Relaxed surfaces of Sr2Ir5Ga2 (R-3m)

Miller indices refer to the conventional cell with roughly a = 5.6 Å, c = 36.9 Å. A slab's termination, or an adsorbate's site, needn't be the most stable one. Unless it was free, the lattice is the bulk crystal's, which may come from another functional.

A (0001) slab (8 Ga, 20 Ir and 8 Sr atoms), relaxed in r2SCAN:
36
Lattice="5.568 0 0 0 9.644 0 0 0 27.5283" pbc="T T F"
Ir 0 9.622 7.944
Sr 2.784 1.535 8.071
Sr 0 6.223 8.345
Ir 0 1.764 9.678
Ir 1.477 8.733 9.751
Ir 4.091 8.733 9.751
Ir 1.492 3.899 9.899
Ir 4.076 3.899 9.899
Ir 2.784 6.381 9.932
Ga 0 0.026 11.616
Ga 0 3.218 11.796
Ga 2.784 8.025 11.81
Sr 2.784 1.597 11.893
Ga 2.784 4.797 11.853
Sr 0 6.422 11.914
Ir 1.364 8.861 13.712
Ir 4.204 8.861 13.712
Ir 0 1.607 13.764
Ir 1.364 3.997 13.816
Ir 4.204 3.997 13.816
Ir 2.784 6.429 13.764
Sr 2.784 1.618 15.635
Sr 0 6.437 15.615
Ga 2.784 4.834 15.719
Ga 2.784 8.062 15.675
Ga 0 9.64 15.732
Ga 0 3.188 15.913
Ir 2.784 6.478 17.596
Ir 1.492 8.959 17.629
Ir 4.076 8.959 17.629
Ir 1.477 4.126 17.777
Ir 4.091 4.126 17.777
Ir 0 1.451 17.85
Sr 0 6.636 19.184
Sr 2.784 1.68 19.457
Ir 0 3.236 19.584

A (0001) slab (4 Ga, 10 Ir and 4 Sr atoms), relaxed in r2SCAN with the first 8 atoms held:
18
Lattice="5.568 0 0 -2.784 4.822 0 0 0 26.8491" pbc="T T F"
Ga 0 0 11.75
Ga 0 3.215 11.807
Sr 2.784 1.607 11.899
Ir 0 1.607 13.764
Ir -1.392 4.018 13.764
Ir 1.392 4.018 13.764
Sr 2.784 1.607 15.629
Ga 0 0 15.721
Ir 0 0 7.939
Sr 2.784 1.607 8.105
Ir 0 1.674 9.805
Ir -1.334 3.985 9.805
Ir 1.334 3.985 9.805
Ga 0 3.215 15.754
Ir 0 1.6 17.654
Ir -1.399 4.022 17.654
Ir 1.399 4.022 17.654
Sr 2.784 1.607 19.169

A (10-11) slab (24 Ga, 60 Ir and 24 Sr atoms), relaxed in r2SCAN with the first 46 atoms held:
108
Lattice="11.1359 0 0 -2.784 12.2344 0 0 0 29.7406" pbc="T T F"
Sr 2.784 5.972 12.018
Sr 8.352 5.972 12.018
Ir 0 4.554 12.228
Ir 5.568 4.554 12.228
Sr 2.784 2.483 12.48
Sr 8.352 2.483 12.48
Ir 0 0.634 12.725
Ir 5.568 0.634 12.725
Sr 0 11.019 12.97
Sr 5.568 11.019 12.97
Ir 2.784 8.947 13.222
Ir 8.352 8.947 13.222
Sr 0 7.53 13.433
Sr 5.568 7.53 13.433
Ga 0 2.785 14.062
Ga 5.568 2.785 14.062
Ir 1.373 4.866 14.585
Ir 4.195 4.866 14.585
Ir 6.941 4.866 14.585
Ir 9.763 4.866 14.585
Ga 2.784 11.083 14.583
Ga 8.352 11.083 14.583
Ir 1.392 0.95 15.115
Ir 4.176 0.95 15.115
Ir 6.96 0.95 15.115
Ir 9.744 0.95 15.115
Ir 2.784 7.067 15.115
Ir 8.352 7.067 15.115
Ga 2.784 3.052 15.647
Ga 8.352 3.052 15.647
Ir -1.373 9.269 15.646
Ir 1.373 9.269 15.646
Ir 4.195 9.269 15.646
Ir 6.941 9.269 15.646
Ga 0 11.35 16.169
Ga 5.568 11.35 16.169
Sr 0 6.605 16.798
Sr 5.568 6.605 16.798
Ir 2.784 5.187 17.008
Ir 8.352 5.187 17.008
Sr 0 3.116 17.26
Sr 5.568 3.116 17.26
Ir 2.784 1.267 17.505
Ir 8.352 1.267 17.505
Sr 2.784 11.652 17.75
Sr 8.352 11.652 17.75
Sr 0.001 2.142 7.813
Ir 2.626 0.024 8.119
Ir 8.514 0.025 8.118
Sr 8.351 10.353 8.116
Sr 2.791 10.63 8.183
Sr 8.35 6.612 8.424
Sr 2.781 6.689 8.43
Ir -0.014 8.337 8.598
Ir 5.575 8.378 8.595
Ga 2.969 2.245 9.124
Ga 8.171 2.241 9.135
Ir 1.471 4.188 9.908
Ir 9.669 4.182 9.914
Ga -0.001 10.44 9.865
Ga 5.574 10.464 9.877
Ir 4.109 4.268 9.966
Ir 7.022 4.263 9.975
Ir 1.335 0.332 10.243
Ir 9.806 0.344 10.247
Ir 4.18 0.307 10.326
Ir 6.952 0.315 10.329
Ir 0 6.397 10.29
Ir 5.567 6.447 10.276
Ga 5.56 2.379 10.719
Ir -1.469 8.569 10.816
Ir 1.462 8.575 10.807
Ir 4.097 8.603 10.805
Ir 7.041 8.595 10.817
Ga 0.009 2.396 10.919
Ga 2.777 10.714 11.396
Ga 8.357 10.734 11.368
Ir -0.001 9.582 17.983
Ir 5.565 9.604 17.988
Sr 2.786 8.135 18.152
Sr 8.347 8.117 18.175
Ga 8.35 3.414 18.811
Ga 2.785 3.431 19.05
Ir 1.431 5.547 19.347
Ir 4.14 5.546 19.346
Ir 7.047 5.516 19.419
Ir 9.657 5.519 19.415
Ga 0.022 11.736 19.643
Ir 1.316 1.522 19.745
Ir 4.26 1.526 19.746
Ga 5.546 11.802 19.654
Ir 6.874 1.612 19.827
Ir 9.825 1.608 19.822
Ir -0.004 7.7 19.908
Ir 5.568 7.707 19.903
Ir -1.479 9.878 20.247
Ir 7.024 9.894 20.249
Ir 1.483 9.825 20.267
Ir 4.102 9.841 20.267
Ga 0.157 3.638 20.445
Ga 5.409 3.645 20.459
Ga 2.8 11.919 20.893
Ga 8.335 11.938 20.902
Ir -0.152 5.786 21.597
Ir 5.726 5.797 21.598
Sr 2.787 7.201 21.715
Sr 8.355 3.624 21.879
Sr 8.353 7.526 21.851

A (01-12) slab (12 Ga, 30 Ir and 12 Sr atoms), relaxed in r2SCAN with the first 18 atoms held:
54
Lattice="5.568 0 0 0 12.5471 0 0 0 28.7078" pbc="T T F"
Ga 2.784 11.556 12.361
Ir 1.392 9.459 12.637
Ir 4.176 9.459 12.637
Ga 0 7.361 12.912
Ir 1.411 0.734 13.638
Ir 4.157 0.734 13.638
Sr 2.784 3.636 13.587
Ir 0 5.027 13.933
Ga 0 11.199 13.929
Sr 2.784 7.038 14.489
Ir 0 2.567 14.967
Ir 0 8.841 14.967
Sr 2.784 10.644 15.445
Ir 0 0.108 16.001
Ga 0 6.482 16.005
Sr 2.784 1.499 16.347
Ir 1.411 4.4 16.296
Ir 4.157 4.4 16.296
Ga 0 0.228 7.781
Ga 2.784 8.537 8.171
Ir 1.285 10.616 8.203
Ir 4.283 10.616 8.203
Sr 0 4.755 8.55
Ga 2.784 12.453 8.985
Ir 1.32 1.93 9.148
Ir 4.248 1.93 9.148
Ir 2.784 6.342 9.361
Sr 0 8.271 9.848
Ir 2.784 3.831 10.248
Ir 2.784 10.054 10.343
Sr 0 11.908 10.839
Ir 2.784 1.327 11.351
Ga 2.784 7.732 11.378
Ir 1.33 5.632 11.542
Ir 4.238 5.632 11.542
Sr 0 2.768 11.73
Ga 0 10.336 17.026
Ir 1.369 8.235 17.346
Ir 4.199 8.235 17.346
Ga 2.784 6.142 17.534
Sr 0 2.352 18.16
Ir 1.335 12.051 18.381
Ir 4.233 12.051 18.381
Ir 2.784 3.8 18.519
Ga 2.784 9.94 18.628
Sr 0 5.727 19.132
Ir 2.784 1.362 19.623
Ir 2.784 7.508 19.575
Sr 0 9.378 20.163
Ir 2.784 11.502 20.539
Ir 1.295 3.275 20.706
Ir 4.273 3.275 20.706
Ga 2.784 5.328 20.737
Sr 0 0.492 21.304

A (10-14) slab (12 Ga, 30 Ir and 12 Sr atoms), relaxed in r2SCAN with the first 21 atoms held:
54
Lattice="5.568 0 0 0 13.7271 0 0 0 28.0883" pbc="T T F"
Sr 0 0.241 11.868
Ir 0 3.45 11.96
Ga 2.784 10.237 12.026
Ir 1.392 8.081 12.259
Ir 4.176 8.081 12.259
Ga 0 5.925 12.493
Ir 2.784 12.712 12.558
Sr 2.784 2.194 12.651
Sr 0 10.858 13.516
Ga 2.784 6.728 13.886
Ir 1.411 4.595 14.12
Ir 4.157 4.595 14.12
Ir 0 2.347 14.39
Ir 2.784 9.21 14.39
Ir 1.411 0.099 14.659
Ir 4.157 0.099 14.659
Ga 2.784 11.692 14.893
Sr 0 7.562 15.263
Sr 2.784 2.499 16.128
Ir 2.784 5.708 16.221
Ga 0 12.495 16.287
Ga 0 7.985 7.722
Ir 2.784 1.368 7.914
Ga 2.784 3.793 8.14
Sr 0 13.62 8.139
Ir 1.525 6.025 8.235
Ir 4.043 6.025 8.235
Ir 0 10.372 8.55
Sr 2.784 8.802 9.132
Ga 0 4.436 9.393
Ir 1.319 2.333 9.871
Ir 4.249 2.333 9.871
Ir 2.784 0.107 10.11
Ir 0 6.974 10.196
Ir 1.46 11.59 10.305
Ir 4.108 11.59 10.305
Ga 0 9.471 10.751
Sr 2.784 5.29 11.036
Ir 1.411 10.353 16.6
Ir 4.157 10.353 16.6
Ga 2.784 8.188 16.73
Ir 0 1.24 16.824
Sr 0 4.42 16.862
Sr 2.784 13.207 17.828
Ga 0 8.915 18.198
Ir 1.354 6.794 18.301
Ir 4.214 6.794 18.301
Ir 2.784 4.516 18.557
Ir 0 11.519 18.59
Ir 1.371 2.338 18.813
Ir 4.197 2.338 18.813
Ga 0 0.178 19.303
Sr 2.784 9.682 19.486
Sr 0 4.667 20.325

A (10-17) slab (24 Ga, 60 Ir and 24 Sr atoms), relaxed in r2SCAN:
108
Lattice="11.1359 0 0 -2.784 16.5435 0 0 0 26.0052" pbc="T T F"
Ga 0.002 13.403 7.424
Sr -0.007 9.431 7.798
Sr 5.568 9.413 7.773
Ga 5.561 14.003 7.816
Ir 5.563 16.482 7.916
Ga -0.041 3.612 8.666
Ga 5.599 3.606 8.667
Ir -0.012 6.169 8.816
Ir 5.581 6.159 8.833
Ir -1.478 12.05 8.792
Ir 1.476 12.047 8.795
Ir 4.176 12.051 8.797
Ir 6.956 12.053 8.795
Sr 2.711 15.181 8.786
Sr 8.419 15.175 8.783
Ir 9.714 1.614 9.347
Ir 6.98 1.619 9.357
Ir 1.504 1.777 9.594
Ir 4.064 1.765 9.584
Ir 2.801 9.992 9.581
Ir 8.334 9.995 9.571
Sr 8.347 4.66 9.83
Sr 2.792 4.782 9.765
Ir 1.475 7.786 10.197
Ir 4.091 7.795 10.187
Ir 7.051 7.791 10.171
Ir 9.652 7.785 10.188
Ga 5.567 16.058 10.249
Ga 0 16.184 10.199
Ir 0 13.634 10.315
Ir 5.568 13.534 10.436
Sr -0.001 10.464 11.136
Ir 0.162 3.314 11.241
Ir 5.462 3.328 11.243
Ga -0.007 5.884 11.179
Ga 5.574 5.927 11.208
Sr 5.57 10.423 11.165
Ga -0.044 0.781 11.287
Ga 5.604 0.793 11.296
Sr 8.366 12.607 11.448
Sr 2.771 12.61 11.45
Ir 2.787 9.45 12.149
Ir 8.35 9.449 12.144
Ir -1.419 15.307 12.122
Ir 1.42 15.309 12.123
Ir 4.122 15.295 12.128
Ir 7.012 15.29 12.128
Ga 2.802 6.937 12.228
Ga 8.33 6.939 12.218
Sr 8.355 1.956 12.336
Sr 2.796 1.883 12.517
Ir 1.392 4.919 13.003
Ir 4.192 4.92 13.014
Ir 6.96 4.919 13.003
Ir 9.728 4.919 12.991
Ir 0 13.191 13.003
Ir 5.568 13.191 13.003
Sr -0.012 7.955 13.488
Sr 5.565 7.882 13.669
Ga -0.018 2.901 13.777
Ga 5.59 2.899 13.787
Ir -0.003 0.389 13.856
Ir 5.57 0.389 13.861
Ir -1.42 11.073 13.883
Ir 1.419 11.075 13.884
Ir 4.123 11.092 13.878
Ir 7.014 11.087 13.877
Sr 2.77 13.775 14.557
Sr 8.365 13.772 14.555
Ga 8.316 9.046 14.709
Ga 2.828 9.057 14.718
Ga 8.346 3.911 14.797
Ga 2.791 3.954 14.827
Ir 2.622 6.524 14.764
Ir 8.458 6.51 14.762
Sr 5.566 15.959 14.84
Sr 0.001 15.918 14.87
Ir 5.568 12.848 15.569
Ir 0 12.748 15.69
Ir 6.869 2.048 15.834
Ir 9.829 2.043 15.818
Ir 1.309 2.052 15.808
Ir 4.268 2.054 15.818
Ga 0 10.198 15.806
Ga 5.569 10.324 15.757
Sr -0.008 5.056 16.241
Sr 5.573 5.179 16.175
Ir -1.28 8.073 16.422
Ir 1.28 8.061 16.411
Ir 2.802 16.387 16.435
Ir 8.335 16.39 16.425
Ir 6.94 8.219 16.649
Ir 4.206 8.224 16.658
Ir 2.796 3.669 17.189
Ir 8.338 3.68 17.172
Sr 2.717 11.207 17.222
Sr 8.425 11.201 17.22
Ir -1.476 14.335 17.21
Ir 1.478 14.332 17.214
Ir 4.18 14.329 17.21
Ir 6.96 14.331 17.208
Ga 2.825 6.227 17.339
Ga 8.321 6.233 17.338
Ir 5.573 9.9 18.089
Sr 2.791 0.407 18.208
Sr 8.352 0.425 18.232
Ga 5.575 12.379 18.189
Ga -0.002 12.979 18.581

A (01-15) slab (12 Ga, 30 Ir and 12 Sr atoms), relaxed in r2SCAN with the first 20 atoms held:
54
Lattice="5.568 0 0 2.784 14.5494 0 0 0 27.444" pbc="T T F"
Sr 5.568 2.787 11.705
Sr 5.568 8.629 11.72
Ga 2.784 12.374 12.273
Ir 2.784 9.836 12.493
Ir 2.784 7.175 12.684
Ir 4.176 14.449 12.684
Ir 6.96 14.449 12.684
Ir 2.784 4.514 12.876
Ga 2.784 1.975 13.095
Sr 5.568 5.721 13.649
Sr 5.568 11.563 13.664
Ga 5.568 1.135 14.467
Ir 4.195 8.485 14.53
Ir 6.941 8.485 14.53
Ir 2.784 13.118 14.694
Ir 1.411 3.2 14.858
Ir 4.157 3.2 14.858
Ga 2.784 10.551 14.922
Sr 2.784 0.123 15.724
Sr 2.784 5.965 15.739
Sr 2.785 11.417 7.569
Ga 2.784 0.451 8.159
Ir 5.569 12.546 8.587
Ir 1.289 2.441 8.842
Ir 4.278 2.441 8.842
Ga 5.568 4.647 8.926
Ir 5.568 9.758 8.864
Ir 5.567 7.237 9.134
Sr 2.784 8.202 9.33
Sr 2.784 14.272 9.707
Ga 2.784 3.88 10.261
Ir 4.129 11.143 10.469
Ir 7.008 11.142 10.469
Ir 2.784 1.221 10.7
Ir 1.396 5.875 10.855
Ir 4.172 5.875 10.855
Ga 5.568 13.226 10.935
Ga 5.568 9.742 16.257
Ir 5.568 7.246 16.46
Ir 5.568 4.511 16.755
Ir 4.134 11.734 16.764
Ir 7.003 11.735 16.764
Ir 5.568 1.969 16.947
Ga 2.784 13.871 17.008
Sr 2.784 8.877 17.702
Sr 2.784 3.197 18.15
Ir 1.456 6.04 18.372
Ir 4.112 6.041 18.372
Ga 5.568 12.978 18.497
Ir 1.432 0.473 18.592
Ir 4.135 0.473 18.592
Ir 5.568 10.421 18.642
Ga 5.568 7.984 19.07
Sr 2.784 12.243 19.746

A (01-18) slab (16 Ga, 40 Ir and 16 Sr atoms), relaxed in r2SCAN with the first 27 atoms held:
72
Lattice="5.568 0 0 0 17.676 0 0 0 28.337" pbc="T T F"
Ga 2.784 0.173 11.881
Sr 0 6.966 12.054
Ir 2.784 2.695 12.244
Ga 0 11.617 12.301
Ir 2.784 5.33 12.663
Ir 0 14.168 12.663
Ga 0 16.719 13.025
Ir 2.784 7.965 13.081
Sr 0 3.695 13.272
Ga 2.784 10.487 13.445
Ir 1.411 0.966 13.876
Ir 4.157 0.966 13.876
Sr 2.784 15.448 14.02
Ir 1.392 12.414 14.317
Ir 4.176 12.414 14.317
Sr 0 9.381 14.615
Ir 1.373 6.187 14.759
Ir 4.195 6.187 14.759
Ga 0 14.342 15.189
Sr 2.784 3.458 15.363
Ga 2.784 8.109 15.609
Ir 0 16.863 15.553
Ir 0 1.822 15.971
Ir 2.784 10.66 15.971
Ga 2.784 13.211 16.334
Ir 0 4.457 16.39
Sr 2.784 0.187 16.58
Sr 0 16.34 7.845
Ir 1.32 1.585 7.975
Ir 4.248 1.585 7.975
Sr 2.784 10.435 8.387
Ir 1.413 13.163 8.403
Ir 4.155 13.163 8.403
Ga 0 3.672 8.499
Ga 2.784 15.124 9.021
Ir 0 6.209 9.192
Ir 2.784 17.593 9.314
Ir 0 8.701 9.519
Ga 2.784 2.732 9.603
Sr 2.784 7.086 9.671
Ir 0 11.354 9.746
Ga 0 13.975 10.209
Ir 1.377 4.519 10.619
Ir 4.191 4.519 10.619
Sr 0 1.355 10.744
Ir 1.306 16.032 10.943
Ir 4.262 16.032 10.943
Sr 2.784 12.884 11.295
Ir 1.476 9.714 11.385
Ir 4.092 9.714 11.385
Ga 0 6.981 16.725
Ir 1.315 15.11 17.235
Ir 4.253 15.11 17.235
Sr 0 11.961 17.345
Ir 1.427 8.841 17.668
Ir 4.141 8.841 17.668
Sr 2.784 5.796 17.892
Ir 1.39 2.729 18.088
Ir 4.178 2.729 18.088
Ga 2.784 10.87 18.41
Sr 0 0.085 18.926
Ir 2.784 13.473 18.917
Ga 0 4.642 19.022
Ir 2.784 16.082 19.117
Ir 0 7.126 19.191
Ir 2.784 0.878 19.424
Ga 0 9.683 19.639
Ga 2.784 3.256 20.156
Ir 1.361 11.651 20.228
Ir 4.207 11.651 20.228
Sr 0 14.411 20.245
Sr 2.784 8.594 20.649

A (0 1 -1 11) slab (16 Ga, 40 Ir and 16 Sr atoms), relaxed in r2SCAN with the first 30 atoms held:
72
Lattice="5.568 0 0 2.784 21.4407 0 0 0 26.1058" pbc="T T F"
Ga 2.784 19.929 11.179
Ir 1.411 9.255 11.267
Ir 4.157 9.255 11.267
Sr 5.568 6.465 11.442
Sr 2.784 12.433 11.617
Ir 2.784 4.756 11.791
Ir 4.176 15.476 11.791
Ir 6.96 15.476 11.791
Sr 5.568 18.519 11.966
Sr 5.568 3.046 12.141
Ir 1.411 0.256 12.316
Ir 4.157 0.256 12.316
Ga 5.568 11.023 12.404
Ir 2.784 7.295 12.612
Ga 2.784 17.246 12.951
Ir 5.568 13.488 13.155
Ga 2.784 9.73 13.36
Ir 2.784 19.681 13.699
Ga 5.568 15.953 13.907
Ir 1.373 5.279 13.994
Ir 4.195 5.279 13.994
Sr 2.784 2.489 14.17
Sr 5.568 8.456 14.345
Ir 5.568 0.779 14.519
Ir 4.176 11.5 14.519
Ir 6.96 11.5 14.519
Sr 2.784 14.543 14.693
Sr 5.568 20.51 14.868
Ir 4.157 17.721 15.044
Ir 6.979 17.721 15.044
Ga 2.784 17.935 7.798
Ir 5.568 21.378 7.934
Ga 2.784 2.417 8.42
Sr 2.784 10.367 8.398
Ir 5.568 6.096 8.556
Ir 4.132 13.092 8.805
Ir 7.004 13.092 8.805
Sr 5.568 16.484 8.801
Sr 5.568 1.104 9.101
Ir 4.14 19.537 9.07
Ir 6.996 19.537 9.07
Sr 2.784 6.898 9.172
Ir 5.568 8.51 9.245
Ir 1.396 4.179 9.594
Ir 4.172 4.179 9.594
Ga 2.784 14.991 9.657
Ir 5.568 11.122 9.795
Ir 2.784 17.411 10.342
Ga 5.568 21.234 10.294
Ga 5.568 13.682 10.669
Ir 2.784 2.227 11.028
Ga 2.784 7.013 15.134
Ir 5.568 3.355 15.466
Ga 5.568 13.305 15.632
Ir 2.784 9.582 15.996
Ga 5.568 5.716 16.17
Ir 5.568 15.841 16.52
Ga 2.784 11.993 16.642
Ir 1.463 1.305 16.658
Ir 4.105 1.305 16.658
Ir 1.289 7.645 17.046
Ir 4.279 7.645 17.046
Ir 5.568 18.427 17.066
Sr 2.784 20.087 17.143
Sr 2.784 4.434 17.226
Ir 4.133 13.876 17.508
Ir 7.003 13.876 17.508
Sr 5.568 10.659 17.595
Ir 5.568 20.774 17.832
Sr 2.784 16.605 17.914
Ga 5.568 2.754 18.021
Ga 2.784 8.816 18.58

A (11-26) slab (20 Ga, 50 Ir and 20 Sr atoms), relaxed in r2SCAN with the first 34 atoms held:
90
Lattice="9.644 0 0 3.2147 13.3454 0 0 0 28.0505" pbc="T T F"
Sr 8.037 4.967 11.779
Ir 2.422 1.841 11.896
Ir 7.244 1.857 11.861
Sr 3.215 12.717 12.273
Ga 6.429 12.801 12.312
Ga 9.644 12.852 12.335
Ir 3.237 6.269 12.376
Ir 5.626 10.442 12.76
Ir 10.448 10.442 12.76
Ir 4.8 1.268 13.144
Ga 11.251 8.031 13.185
Ga 4.822 8.082 13.209
Sr 8.037 8.166 13.247
Ir 5.614 5.697 13.624
Sr 9.644 2.571 13.742
Ir 10.436 5.681 13.659
Ir 6.429 3.188 14.025
Ir 3.215 9.861 14.025
Sr 3.215 3.805 14.309
Ir 2.422 0.696 14.391
Ir 7.244 0.679 14.427
Sr 8.037 11.556 14.803
Ga 11.251 11.639 14.842
Ir 8.059 5.108 14.907
Ga 4.822 11.691 14.865
Ir 5.626 9.28 15.29
Ir 10.448 9.28 15.29
Ir 9.622 0.107 15.674
Ga 6.429 6.869 15.715
Ga 9.644 6.921 15.739
Sr 3.215 7.004 15.777
Ir 5.614 4.519 16.189
Ir 10.436 4.535 16.154
Sr 4.822 1.409 16.272
Ir 10.593 12.343 7.813
Ga 11.453 10.038 8.012
Sr 8.151 10.11 8.02
Ga 4.787 10.188 8.253
Sr 9.426 4.674 8.415
Ir 4.821 3.548 8.483
Ir 5.785 8.019 8.692
Ir 10.363 8.021 8.774
Sr 3.243 6.227 8.919
Ir 3.254 11.98 9.001
Ir 6.324 5.496 9.155
Ga 8.16 0.68 9.52
Ir 2.605 2.97 9.478
Ir 7.106 2.951 9.537
Sr 4.846 0.568 9.591
Ga 1.517 0.657 9.689
Ir 8.097 7.33 9.809
Ir 10.334 11.641 10.198
Ir 5.562 11.624 10.254
Ir 9.628 2.463 10.549
Ga 6.481 9.216 10.693
Ga 9.614 9.246 10.752
Sr 3.191 9.311 10.814
Ir 10.443 6.793 11.096
Ir 5.595 6.869 11.167
Ir 8.03 11.122 11.279
Sr 4.796 3.781 11.374
Ir 1.614 4.376 11.416
Ir 1.602 1.984 16.637
Sr 8.06 2.6 16.676
Ir 8.029 8.603 16.761
Ir 10.478 12.869 16.876
Ir 5.636 12.914 16.974
Sr 3.175 10.423 17.243
Ga 6.477 10.47 17.306
Ga 9.615 10.518 17.34
Ir 3.23 3.895 17.525
Ir 5.543 8.114 17.774
Ir 10.338 8.093 17.861
Ir 7.992 12.392 18.234
Ga 1.685 5.62 18.444
Ga 4.71 5.787 18.416
Sr 8.029 5.803 18.434
Ir 5.731 3.466 18.517
Ir 10.25 3.351 18.578
Ir 6.525 0.895 18.892
Ir 3.231 7.732 19.036
Sr 9.636 0.15 19.134
Ir 5.756 11.648 19.301
Ir 10.341 11.725 19.335
Ir 8.013 2.823 19.565
Sr 3.443 1.69 19.653
Ga 4.736 9.521 19.823
Sr 8.104 9.585 20.004
Ga 11.354 9.614 19.99
Ir 10.588 7.264 20.206

A (10-10) slab (28 Ga, 70 Ir and 28 Sr atoms), relaxed in r2SCAN with the first 42 atoms held:
126
Lattice="5.568 0 0 0 36.385 0 0 0 26.696" pbc="T T F"
Ir 1.392 12.128 11.741
Ir 4.176 12.128 11.741
Ir 1.373 16.08 11.729
Ir 4.195 16.08 11.729
Ir 1.411 8.177 11.752
Ir 4.157 8.177 11.752
Ir 0 0 12.544
Sr 2.784 1.865 12.544
Sr 2.784 5.385 12.544
Ga 2.784 10.172 12.544
Ga 2.784 14.142 12.544
Ir 2.784 18.193 12.544
Ga 2.784 22.243 12.544
Ga 2.784 26.213 12.544
Sr 2.784 31 12.544
Ir 0 32.433 12.522
Sr 2.784 34.52 12.544
Ir 0 3.952 12.567
Ir 1.392 24.257 13.348
Ir 4.176 24.257 13.348
Ir 1.411 28.208 13.337
Ir 4.157 28.208 13.337
Ir 1.373 20.305 13.359
Ir 4.195 20.305 13.359
Ir 2.784 8.177 14.129
Ga 0 1.957 14.152
Sr 0 6.743 14.152
Sr 0 10.263 14.152
Ir 2.784 12.128 14.152
Sr 0 13.994 14.152
Ir 2.784 16.08 14.174
Sr 0 17.513 14.152
Ga 0 22.3 14.152
Ga 0 26.27 14.152
Ir 0 30.321 14.152
Ga 0 34.371 14.152
Ir 1.373 3.952 14.944
Ir 4.195 3.952 14.944
Ir 1.392 0 14.955
Ir 4.176 0 14.955
Ir 1.411 32.433 14.966
Ir 4.157 32.433 14.966
Sr 0 30.801 7.427
Sr 0 34.54 7.692
Ga 0 22.367 7.755
Ga 0 26.35 7.778
Ir 2.784 0.046 7.851
Sr 0 2.107 7.86
Ir 2.784 32.501 7.856
Ir 1.292 24.375 8.672
Ir 4.276 24.375 8.672
Ir 1.313 28.292 8.705
Ir 4.255 28.292 8.705
Ir 1.293 20.505 8.841
Ir 4.275 20.505 8.841
Sr 2.784 17.716 8.905
Ga 2.784 22.424 8.932
Ga 2.784 26.324 9.039
Sr 2.784 6.53 9.128
Ga 2.784 2.06 9.286
Ir 2.784 30.384 9.271
Ir 0 8.153 9.45
Sr 2.784 10.201 9.35
Ir 0 12.045 9.415
Sr 2.784 14.001 9.359
Ga 2.784 34.408 9.385
Ir 0 15.999 9.506
Ir 1.359 0.046 10.066
Ir 4.209 0.046 10.066
Ir 1.32 32.43 10.097
Ir 4.248 32.43 10.097
Ir 1.434 3.921 10.228
Ir 4.134 3.921 10.228
Ir 0 6.064 10.905
Ga 0 14.039 10.933
Ir 2.784 20.267 10.949
Ir 2.784 24.26 10.912
Ga 0 34.462 10.931
Ga 0 1.988 10.99
Ga 0 10.116 10.952
Sr 0 18.799 10.986
Sr 0 22.429 10.979
Sr 0 26.182 10.991
Ir 2.784 28.202 10.974
Sr 0 29.707 11.001
Sr 2.784 29.63 15.643
Ga 2.784 2.008 15.732
Sr 2.784 18.827 15.695
Ir 0 20.317 15.72
Sr 2.784 22.35 15.713
Sr 2.784 26.115 15.717
Ir 2.784 6.055 15.797
Ir 0 24.259 15.78
Ir 0 28.231 15.756
Ga 2.784 34.448 15.844
Ga 2.784 10.13 16.025
Ga 2.784 14.062 15.982
Ir 1.33 8.166 16.431
Ir 4.238 8.166 16.431
Ir 1.304 12.107 16.418
Ir 4.264 12.107 16.418
Ir 1.451 16.11 16.552
Ir 4.117 16.11 16.552
Ir 2.784 3.96 17.236
Ir 2.784 32.243 17.176
Ir 2.784 0.101 17.282
Sr 0 1.948 17.35
Ga 0 10.123 17.322
Ga 0 14.085 17.376
Ir 0 18.186 17.383
Sr 0 34.538 17.364
Sr 0 5.622 17.63
Ga 0 22.202 17.644
Sr 0 30.946 17.658
Ga 0 26.148 17.846
Ir 1.477 20.23 18.006
Ir 4.091 20.23 18.006
Ir 1.48 24.18 18.011
Ir 4.088 24.18 18.011
Ir 1.42 28.168 17.979
Ir 4.148 28.168 17.979
Ir 2.784 30.246 18.578
Ir 0 16.099 18.771
Ga 2.784 26.242 18.823
Ga 2.784 22.204 18.901
Sr 2.784 17.494 19.173
